Relaxed surfaces of TaMg3Ir4 (Im-3m)

Miller indices refer to the conventional cell with roughly a = 6.2 Å. A slab's termination, or an adsorbate's site, needn't be the most stable one. Unless it was free, the lattice is the bulk crystal's, which may come from another functional.

A (110) slab (12 Ir, 9 Mg and 3 Ta atoms), relaxed in r2SCAN with the first 8 atoms held:
24
Lattice="5.3757 0 0 -1.7919 5.0682 0 0 0 25.873" pbc="T T F"
Mg 0 0 11.839
Ir 2.688 0 11.839
Ir -0.896 2.534 11.839
Ta 1.792 2.534 11.839
Ir 0.896 1.267 14.034
Mg 3.584 1.267 14.034
Mg 0 3.801 14.034
Ir 2.688 3.801 14.034
Mg 1.792 2.534 7.117
Ta 0 0 7.527
Ir 2.688 0 7.535
Ir -0.896 2.534 7.535
Ir 0.914 1.293 9.625
Ir 2.669 3.775 9.625
Mg 3.592 1.261 9.661
Mg -0.008 3.807 9.661
Mg 1.792 2.534 16.108
Ir 2.688 0 16.243
Ir -0.896 2.534 16.243
Ta 0 0 16.328
Ir 0.981 1.387 18.239
Ir 2.603 3.681 18.239
Mg 3.698 1.186 18.627
Mg -0.115 3.882 18.627

A (310) slab (24 Ir, 18 Mg and 6 Ta atoms), relaxed in r2SCAN with the first 16 atoms held:
48
Lattice="6.2073 0 0 -3.1036 9.8146 0 0 0 25.696" pbc="T T F"
Ir 1.552 0 11.376
Ir 4.655 0 11.376
Mg 0 4.907 11.376
Mg 3.104 4.907 11.376
Ir 1.552 2.944 12.357
Ir 4.655 2.944 12.357
Mg 0 7.852 12.357
Ta 3.104 7.852 12.357
Mg 0 0.981 13.339
Mg 3.104 0.981 13.339
Ir -1.552 5.889 13.339
Ir 1.552 5.889 13.339
Ta 0 3.926 14.32
Mg 3.104 3.926 14.32
Ir -1.552 8.833 14.32
Ir 1.552 8.833 14.32
Mg 3.104 2.872 7.409
Mg 0 2.802 7.5
Ir -1.449 7.912 7.64
Ir 1.449 7.912 7.64
Mg 3.104 5.914 8.209
Ir 1.634 0.961 8.47
Ir 4.574 0.961 8.47
Ta 0 6.032 8.455
Ir 1.543 4 9.308
Ir 4.664 4 9.308
Mg 3.104 8.892 9.414
Mg 0 8.838 9.539
Ta 3.104 1.99 10.31
Mg 0 1.989 10.358
Ir -1.6 6.866 10.385
Ir 1.6 6.866 10.385
Ir 1.533 2.002 15.348
Ir 4.674 2.002 15.348
Mg 3.104 6.859 15.3
Mg 0 6.852 15.356
Ta 3.104 0.03 16.188
Mg 3.104 9.785 16.249
Ir 1.542 4.85 16.394
Ir 4.665 4.85 16.394
Mg 3.104 2.88 17.439
Ir -1.564 7.821 17.374
Ir 1.564 7.821 17.374
Mg 0 2.77 17.472
Ir 1.708 0.58 18.136
Ir 4.5 0.58 18.136
Ta 3.104 6.037 18.06
Mg 0 5.927 18.31

A (211) slab (20 Ir, 15 Mg and 5 Ta atoms), relaxed in r2SCAN with the first 16 atoms held:
40
Lattice="5.3757 0 0 0 8.7784 0 0 0 26.3035" pbc="T T F"
Mg 0 0 11.251
Ir 2.688 0 11.251
Ta 0 4.389 11.251
Ir 2.688 4.389 11.251
Ir 0.896 2.195 12.518
Mg 3.584 2.195 12.518
Ir 0.896 6.584 12.518
Mg 3.584 6.584 12.518
Ta 1.792 0 13.785
Ir 4.48 0 13.785
Mg 1.792 4.389 13.785
Ir 4.48 4.389 13.785
Mg 0 2.195 15.052
Ir 2.688 2.195 15.052
Mg 0 6.584 15.052
Ir 2.688 6.584 15.052
Mg 5.346 2.202 7.361
Mg 5.346 6.576 7.361
Ir 2.677 2.004 7.653
Ir 2.677 6.775 7.653
Mg 3.518 4.389 8.591
Ir 0.829 0 8.673
Ta 3.629 0 8.717
Ir 0.832 4.389 8.8
Mg 1.774 2.181 10.022
Ir 4.479 2.239 9.993
Ir 4.479 6.539 9.993
Mg 1.774 6.597 10.022
Ir 0.946 0 16.316
Mg 3.639 0 16.299
Ir 0.904 4.389 16.328
Ta 3.609 4.389 16.277
Mg 1.856 2.222 17.657
Ir 4.552 2.156 17.749
Mg 1.856 6.556 17.657
Ir 4.552 6.622 17.749
Ta 0.136 0 18.732
Ir 2.72 0 18.709
Ir 3.19 4.389 18.668
Mg 0.393 4.389 18.992

A (431) slab (36 Ir, 27 Mg and 9 Ta atoms), relaxed in r2SCAN with the first 28 atoms held:
72
Lattice="5.3757 0 0 1.7919 18.2737 0 0 0 25.8561" pbc="T T F"
Mg 1.792 4.568 11.102
Ir 4.48 4.568 11.102
Ir 2.688 13.705 11.102
Mg 5.376 13.705 11.102
Ir 2.688 2.109 11.711
Ta 5.376 2.109 11.711
Mg 3.584 11.245 11.711
Ir 6.272 11.245 11.711
Mg 1.792 8.785 12.319
Ir 4.48 8.785 12.319
Ir 2.688 17.922 12.319
Mg 5.376 17.922 12.319
Ir 2.688 6.326 12.928
Mg 5.376 6.326 12.928
Ta 3.584 15.462 12.928
Ir 6.272 15.462 12.928
Ir 0.896 3.866 13.537
Mg 3.584 3.866 13.537
Mg 1.792 13.002 13.537
Ir 4.48 13.002 13.537
Mg 1.792 1.406 14.145
Ir 4.48 1.406 14.145
Ir 2.688 10.543 14.145
Ta 5.376 10.543 14.145
Ir 0.896 8.083 14.754
Mg 3.584 8.083 14.754
Mg 1.792 17.219 14.754
Ir 4.48 17.219 14.754
Mg 5.394 1.037 7.386
Ir 2.733 0.716 7.618
Mg 1.526 7.85 7.97
Ir 2.65 16.844 8.149
Ta 5.421 16.792 8.17
Ir 4.156 7.672 8.269
Mg 3.535 14.322 8.297
Mg 5.395 5.2 8.528
Ir 6.229 14.357 8.74
Ir 2.681 5.429 8.762
Mg 3.502 2.862 9.138
Ta 1.791 11.971 9.329
Ir 4.434 12.04 9.32
Ir 0.828 2.778 9.351
Ir 2.638 9.581 9.788
Mg 5.323 9.561 9.804
Mg 1.773 0.322 9.941
Ir 4.467 0.382 9.9
Ta 3.541 7.029 10.534
Ir 0.842 7.058 10.494
Ir 4.443 16.11 10.506
Mg 1.772 16.151 10.516
Mg 5.406 14.766 15.296
Ta 1.82 5.634 15.41
Ir 4.512 5.617 15.367
Ir 2.726 14.779 15.356
Mg 5.417 3.135 15.881
Ir 2.733 3.153 15.968
Mg 3.603 12.264 16.055
Ir 6.285 12.324 16.054
Ir 4.617 9.829 16.43
Ir 0.967 0.676 16.593
Ta 3.615 0.67 16.604
Mg 1.889 9.88 16.728
Ir 2.712 7.309 17.068
Ir 6.289 16.466 17.113
Mg 5.403 7.391 17.351
Mg 3.589 16.662 17.549
Ir 0.938 4.835 17.63
Ta 1.871 14.111 17.631
Ir 4.491 14.198 17.617
Mg 3.603 4.936 17.945
Ir 4.525 2.39 18.139
Mg 1.865 2.362 18.475

A (431) slab (36 Ir, 27 Mg and 9 Ta atoms), relaxed in r2SCAN with the first 32 atoms held:
72
Lattice="5.3757 0 0 1.7919 18.2737 0 0 0 25.2474" pbc="T T F"
Ir 0.896 2.811 10.493
Mg 3.584 2.811 10.493
Ta 1.792 11.948 10.493
Ir 4.48 11.948 10.493
Mg 1.792 0.351 11.102
Ir 4.48 0.351 11.102
Ir 2.688 9.488 11.102
Mg 5.376 9.488 11.102
Ir 0.896 7.028 11.711
Ta 3.584 7.028 11.711
Mg 1.792 16.165 11.711
Ir 4.48 16.165 11.711
Mg 1.792 4.568 12.319
Ir 4.48 4.568 12.319
Ir 2.688 13.705 12.319
Mg 5.376 13.705 12.319
Ir 2.688 2.109 12.928
Ta 5.376 2.109 12.928
Mg 3.584 11.245 12.928
Ir 6.272 11.245 12.928
Mg 1.792 8.785 13.537
Ir 4.48 8.785 13.537
Ir 2.688 17.922 13.537
Mg 5.376 17.922 13.537
Ir 2.688 6.326 14.145
Mg 5.376 6.326 14.145
Ta 3.584 15.462 14.145
Ir 6.272 15.462 14.145
Ir 0.896 3.866 14.754
Mg 3.584 3.866 14.754
Mg 1.792 13.002 14.754
Ir 4.48 13.002 14.754
Mg 3.597 5.99 7.382
Mg 1.746 15.197 7.394
Ir 0.929 5.665 7.612
Ir 4.456 15.191 7.705
Mg 5.353 12.65 7.914
Ir 4.44 3.513 8.128
Ta 1.839 3.476 8.151
Ir 2.652 12.704 8.249
Mg 5.329 0.989 8.358
Mg 3.594 10.144 8.501
Ir 2.644 1.034 8.73
Ir 6.271 10.305 8.788
Mg 1.733 7.769 9.152
Ir 2.61 16.919 9.256
Ta 5.344 16.902 9.256
Ir 4.429 7.72 9.351
Ir 2.677 5.31 9.901
Mg 5.353 5.26 9.935
Ir 6.238 14.414 9.888
Mg 3.551 14.442 9.964
Mg 1.824 1.402 15.292
Ta 5.411 10.54 15.333
Ir 4.52 1.431 15.35
Ir 2.733 10.514 15.355
Mg 3.622 8.026 16.046
Ir 0.939 7.968 16.067
Mg 1.807 17.194 16.055
Ir 4.497 17.237 16.07
Ir 2.853 14.78 16.432
Ta 1.813 5.59 16.533
Ir 4.521 5.57 16.518
Mg 5.509 14.771 16.74
Ir 2.672 3.112 17.111
Ir 6.281 12.16 17.079
Mg 3.579 12.335 17.313
Ta 3.664 0.783 17.636
Ir 0.888 0.866 17.613
Mg 5.348 3.331 17.59
Ir 4.797 9.881 17.59
Mg 2.045 9.724 17.88

A (321) slab (28 Ir, 21 Mg and 7 Ta atoms), relaxed in r2SCAN with the first 24 atoms held:
56
Lattice="5.3757 0 0 -1.7919 13.4092 0 0 0 25.6833" pbc="T T F"
Ir 0.896 3.352 10.768
Mg 3.584 3.352 10.768
Mg 0 10.057 10.768
Ir 2.688 10.057 10.768
Mg 1.792 0.958 11.597
Ir 4.48 0.958 11.597
Ir 0.896 7.662 11.597
Ta 3.584 7.662 11.597
Mg 1.792 5.268 12.427
Ir 4.48 5.268 12.427
Ir 0.896 11.973 12.427
Mg 3.584 11.973 12.427
Ta 0 2.873 13.256
Ir 2.688 2.873 13.256
Ir -0.896 9.578 13.256
Mg 1.792 9.578 13.256
Ir 0.896 0.479 14.086
Mg 3.584 0.479 14.086
Mg 0 7.184 14.086
Ir 2.688 7.184 14.086
Ir 0.896 4.789 14.915
Mg 3.584 4.789 14.915
Ta 0 11.494 14.915
Ir 2.688 11.494 14.915
Mg 3.523 6.277 7.342
Mg -0.266 13.015 7.341
Ir 0.856 5.993 7.647
Ir 2.366 12.883 7.653
Mg 3.61 10.444 8.143
Ir 4.384 3.909 8.309
Ta 1.813 3.841 8.353
Ir 0.898 10.694 8.352
Mg -0.046 1.492 9.024
Ir 2.645 1.465 9.017
Mg 1.725 8.198 8.987
Ir -0.948 8.11 9.18
Ir 2.667 5.795 9.942
Ir -0.95 12.475 9.941
Mg -0.03 5.732 10.003
Ta 1.751 12.448 9.971
Mg 1.824 2.393 15.679
Ir 4.52 2.409 15.733
Ir 0.946 9.097 15.742
Mg 3.631 9.084 15.686
Ir -0.835 6.68 16.587
Ta 1.813 6.672 16.596
Ir 2.708 0.041 16.679
Mg -1.769 13.38 16.672
Ir -0.73 10.985 17.242
Ir 2.702 4.252 17.334
Mg 1.908 11.068 17.535
Mg 0 4.491 17.743
Ir 0.909 2.049 18.045
Ir 2.697 8.509 17.98
Ta 3.671 1.955 18.069
Mg 0.046 8.542 18.297

A (411) slab (28 Ir, 21 Mg and 7 Ta atoms), relaxed in r2SCAN with the first 20 atoms held:
56
Lattice="8.7784 0 0 -4.3892 9.3109 0 0 0 25.1415" pbc="T T F"
Ir 2.195 2.586 11.108
Ir 6.584 2.586 11.108
Mg 0 7.242 11.108
Ta 4.389 7.242 11.108
Mg 2.195 0 11.839
Mg 6.584 0 11.839
Ir 0 4.655 11.839
Ir 4.389 4.655 11.839
Mg 0 2.069 12.571
Ta 4.389 2.069 12.571
Ir -2.195 6.725 12.571
Ir 2.195 6.725 12.571
Mg 2.195 4.138 13.302
Mg 6.584 4.138 13.302
Ir 0 8.794 13.302
Ir 4.389 8.794 13.302
Ir 2.195 1.552 14.034
Ir 6.584 1.552 14.034
Ta 0 6.207 14.034
Mg 4.389 6.207 14.034
Mg -2.316 6.11 7.481
Ir -0.022 1.992 7.581
Mg 4.322 8.418 8.038
Ir 6.829 3.647 8.259
Ta 0.041 8.168 8.343
Ir 1.994 3.809 8.356
Mg 2.222 1.122 8.79
Mg 6.563 1.056 8.844
Ir 0.009 5.806 8.788
Ir 4.257 5.832 8.981
Mg 4.416 3.17 9.477
Ir -2.203 7.837 9.524
Ir 2.18 7.784 9.543
Ta 0.02 3.137 9.743
Ir 0.014 0.498 10.32
Ir 4.377 0.528 10.304
Mg -2.208 5.219 10.345
Mg 2.161 5.228 10.445
Ir 4.388 3.573 14.748
Mg -2.228 8.242 14.685
Ir 0.044 3.603 14.81
Mg 2.214 8.238 14.795
Mg 4.355 0.939 15.503
Ta -0.024 0.979 15.55
Ir 2.243 5.623 15.604
Ir -2.23 5.711 15.576
Ir -0.078 7.61 16.13
Mg 6.715 3.167 16.26
Ir 4.453 7.656 16.296
Mg 2.147 3.018 16.39
Ir 2.027 0.344 16.764
Ir 6.626 0.626 16.817
Ta 4.446 5.097 16.865
Mg -0.026 5.191 16.975
Ir 4.519 2.684 17.433
Mg 2.199 7.39 17.611
